Relaxed surfaces of Ti2IrGa3 (P63/mmc)

Miller indices refer to the conventional cell with roughly a = 5.0 Å, c = 8.1 Å. A slab's termination, or an adsorbate's site, needn't be the most stable one. Unless it was free, the lattice is the bulk crystal's, which may come from another functional.

A (10-10) slab (12 Ga, 4 Ir and 8 Ti atoms, net moment 7.4 μB), relaxed in r2SCAN:
24
Lattice="5.091 0 0 0 8.1326 0 0 0 22.1286" pbc="T T F"
Ga 2.545 6.099 7.195
Ti 0 4.611 7.726
Ti 0 7.588 7.726
Ga 1.199 2.033 7.996
Ga 3.892 2.033 7.996
Ir 2.545 0.031 8.786
Ir 2.545 4.035 8.786
Ga 1.265 6.099 9.641
Ga 3.826 6.099 9.641
Ga 2.545 2.033 10.314
Ti 0 0.492 10.436
Ti 0 3.574 10.436
Ti 2.545 4.558 11.692
Ti 2.545 7.641 11.692
Ga 0 6.099 11.814
Ga 1.281 2.033 12.488
Ga 3.81 2.033 12.488
Ir 0 4.097 13.342
Ir 0 8.102 13.342
Ga 1.347 6.099 14.133
Ga 3.744 6.099 14.133
Ti 2.545 0.545 14.402
Ti 2.545 3.521 14.402
Ga 0 2.033 14.934

A (10-10) slab with OH added as an adsorbate (24 Ga, 1 H, 8 Ir, 1 O and 16 Ti atoms, net moment 13 μB), relaxed in r2SCAN with the first 24 atoms held:
50
Lattice="5.091 8.1326 0 -5.091 8.1326 0 0 0 22.1286" pbc="T T F"
Ga -2.545 6.099 5.945
Ga 2.545 6.099 5.945
Ti 0 4.611 6.476
Ti 0 7.588 6.476
Ti 0 12.744 6.476
Ti 0 15.72 6.476
Ga -1.199 2.033 6.746
Ga 1.199 2.033 6.746
Ga -1.199 10.166 6.746
Ga 1.199 10.166 6.746
Ir -2.545 8.163 7.536
Ir 2.545 8.163 7.536
Ir -2.545 12.168 7.536
Ir 2.545 12.168 7.536
Ga -1.265 6.099 8.391
Ga 1.265 6.099 8.391
Ga -1.265 14.232 8.391
Ga 1.265 14.232 8.391
Ga -2.545 10.166 9.064
Ga 2.545 10.166 9.064
Ti 0 0.492 9.186
Ti 0 3.574 9.186
Ti 0 8.625 9.186
Ti 0 11.707 9.186
Ti -2.55 4.563 10.434
Ti 2.544 4.571 10.413
Ti -2.547 7.628 10.413
Ti 2.541 7.636 10.434
Ga -0.006 6.098 10.58
Ga -0.006 14.233 10.58
Ga -3.806 10.166 11.25
Ga 1.272 10.166 11.193
Ga 3.808 10.166 11.203
Ga -1.292 10.166 11.26
Ir 0.074 4.078 12.129
Ir -5.017 8.121 12.129
Ir -0.074 8.117 12.128
Ir -0.074 12.214 12.128
Ga -3.748 6.059 12.885
Ga -1.351 6.052 12.884
Ga 1.343 6.14 12.885
Ga 3.74 6.147 12.884
Ti -2.551 8.612 13.138
Ti -2.551 11.719 13.138
Ti 2.532 8.647 13.153
Ti 2.532 11.685 13.153
Ga -0.409 2.033 13.636
Ga 0.377 10.166 13.639
O -2.53 10.166 14.447
H -2.762 10.166 15.38

A (10-10) slab (24 Ga, 8 Ir and 16 Ti atoms, net moment 14.5 μB), relaxed in r2SCAN with the first 24 atoms held:
48
Lattice="5.091 8.1326 0 -5.091 8.1326 0 0 0 22.1286" pbc="T T F"
Ga -2.545 6.099 5.945
Ga 2.545 6.099 5.945
Ti 0 4.611 6.476
Ti 0 7.588 6.476
Ti 0 12.744 6.476
Ti 0 15.72 6.476
Ga -1.199 2.033 6.746
Ga 1.199 2.033 6.746
Ga -1.199 10.166 6.746
Ga 1.199 10.166 6.746
Ir -2.545 8.163 7.536
Ir 2.545 8.163 7.536
Ir -2.545 12.168 7.536
Ir 2.545 12.168 7.536
Ga -1.265 6.099 8.391
Ga 1.265 6.099 8.391
Ga -1.265 14.232 8.391
Ga 1.265 14.232 8.391
Ga -2.545 10.166 9.064
Ga 2.545 10.166 9.064
Ti 0 0.492 9.186
Ti 0 3.574 9.186
Ti 0 8.625 9.186
Ti 0 11.707 9.186
Ti -2.545 4.561 10.439
Ti 2.545 4.562 10.442
Ti -2.546 7.637 10.442
Ti 2.546 7.638 10.439
Ga 0.002 6.099 10.568
Ga 0.002 14.233 10.568
Ga 1.274 2.033 11.239
Ga -1.276 10.166 11.239
Ga 1.285 10.166 11.227
Ga 3.802 10.166 11.228
Ir 0.02 4.092 12.105
Ir -5.071 8.107 12.105
Ir -0.02 8.105 12.103
Ir -0.02 12.226 12.103
Ga -3.748 6.079 12.888
Ga -1.351 6.077 12.875
Ga 1.343 6.12 12.888
Ga 3.74 6.122 12.875
Ti -2.545 8.631 13.1
Ti -2.545 11.701 13.1
Ti 2.54 8.69 13.178
Ti 2.54 11.641 13.178
Ga -0.223 2.033 13.682
Ga 0.208 10.166 13.684

A (10-10) slab with H added as an adsorbate (24 Ga, 1 H, 8 Ir and 16 Ti atoms, net moment 13.9 μB), relaxed in r2SCAN with the first 24 atoms held:
49
Lattice="5.091 8.1326 0 -5.091 8.1326 0 0 0 22.1286" pbc="T T F"
Ga -2.545 6.099 5.945
Ga 2.545 6.099 5.945
Ti 0 4.611 6.476
Ti 0 7.588 6.476
Ti 0 12.744 6.476
Ti 0 15.72 6.476
Ga -1.199 2.033 6.746
Ga 1.199 2.033 6.746
Ga -1.199 10.166 6.746
Ga 1.199 10.166 6.746
Ir -2.545 8.163 7.536
Ir 2.545 8.163 7.536
Ir -2.545 12.168 7.536
Ir 2.545 12.168 7.536
Ga -1.265 6.099 8.391
Ga 1.265 6.099 8.391
Ga -1.265 14.232 8.391
Ga 1.265 14.232 8.391
Ga -2.545 10.166 9.064
Ga 2.545 10.166 9.064
Ti 0 0.492 9.186
Ti 0 3.574 9.186
Ti 0 8.625 9.186
Ti 0 11.707 9.186
Ti -2.545 4.566 10.441
Ti 2.546 4.561 10.433
Ti -2.545 7.638 10.433
Ti 2.546 7.633 10.441
Ga -0.001 6.099 10.568
Ga -0.001 14.232 10.568
Ga -3.812 10.166 11.248
Ga -1.274 10.166 11.246
Ga 1.287 10.166 11.21
Ga 3.808 10.166 11.21
Ir 0.029 4.092 12.103
Ir -5.062 8.107 12.103
Ir -0.024 8.107 12.104
Ir -0.024 12.225 12.104
Ga -3.739 6.086 12.877
Ga -1.348 6.086 12.878
Ga 1.352 6.113 12.877
Ga 3.743 6.112 12.878
Ti -2.541 8.676 13.148
Ti -2.541 11.655 13.148
Ti 2.548 8.662 13.154
Ti 2.548 11.67 13.154
Ga -0.264 2.033 13.654
Ga 0.275 10.166 13.655
H -2.523 10.166 14.285
